Trigonal MnCu3Al6 from first principles

The starting structure is a guess, made by putting other elements into another crystal's structure, and relaxing or resizing it with learned potentials.

Our DFT code relaxed the cell in r2SCAN, with our DFT code's soft PAW datasets, plane waves to 500 eV, Gaussian smearing of 0.1 eV. A copy was also relaxed with PBEsol (our DFT code) and the machine-learned potential MACE-MPA-0.

Computing times, on virtual CPUs of a shared Intel Xeon server
Method | k-points | One run
r2SCAN (our DFT code) | 8×8×3 | 88 s on 2 CPUs
r2SCAN (VASP) | 8×8×3 | not given
PBEsol (our DFT code) | 8×8×3 | 79 s on 2 CPUs
HSE06 (our DFT code) | 8×8×3 | 3.4 min on 8 CPUs
HSE12s (our DFT code) | 8×8×3 | 4.2 min on 8 CPUs
MACE-MPA-0 | n/a | under 1 s on 1 CPU
PBEsol+DMFT (w2dynamics) | 10×10×4 | not given
One run is the wall time to compute the 10-atom cell from scratch, at fixed geometry with those k-points, plus any analysis of its bands, orbitals and charges, which differs between methods. DMFT's k-points and times are for primitive cells, which can have fewer atoms, and one run covers its bands and all the iterations of its loop.

r2SCAN tends to overstate a metal's moments. The formation energy's elemental references include antiferromagnetic fcc Mn. The density of states is a broadened average over interpolated bands, and can be 20% or more from the value at the Fermi level itself. Bulk MnCu3Al6 was computed with parallel spins. At its relaxed geometry under PBEsol, the lower of two antiparallel starts ends about 25 meV per magnetic atom higher, and no other order was tried. That test may not hold for r2SCAN, which finds much larger moments.

The crystal is trigonal (P3m1). Its primitive cell in fractional coordinates:
a, b, c = 4.108, 4.108, 10.056 Å; α, β, γ = 90°, 90°, 120°
Al 0 0 0.7501
Al 0 0 0.2456
Al 0.3333 0.6667 0.6031
Al 0.3333 0.6667 0.1039
Al 0.6667 0.3333 0.9288
Al 0.6667 0.3333 0.4248
Mn 0 0 0.9986
Cu 0 0 0.5024
Cu 0.3333 0.6667 0.8469
Cu 0.3333 0.6667 0.3556

Property | r2SCAN | PBEsol | MACE-MPA-0
Formation energy (eV/atom) | −0.209 | −0.195 | −0.188
Spin moment per atom (μB) | 0.20 | 0.15 | n/a
Volume per atom (Å³) | 14.69 | 14.48 | 14.80
Bulk modulus (GPa) | n/a | n/a | 104
Density of states at E_F (states/eV per atom) | 0.22 | 0.35 | n/a
Highest phonon at Γ (cm⁻¹) | n/a | 369 | 333

It has no band gap in r2SCAN. It has none in HSE06 or HSE12s either. Dynamical mean-field theory (PBEsol+DMFT in w2dynamics; U = 6 eV and J = 0.76 eV on Mn d) describes the paramagnet at 600 K. Such results depend on U and J. The paramagnet is a metal whose quasiparticles are damped, so its mass enhancement is rough. It has a mass enhancement of 2.4 and unscreened d moments of up to 1.4 μB.

At 0 K, PBEsol finds no imaginary vibration at the zone centre.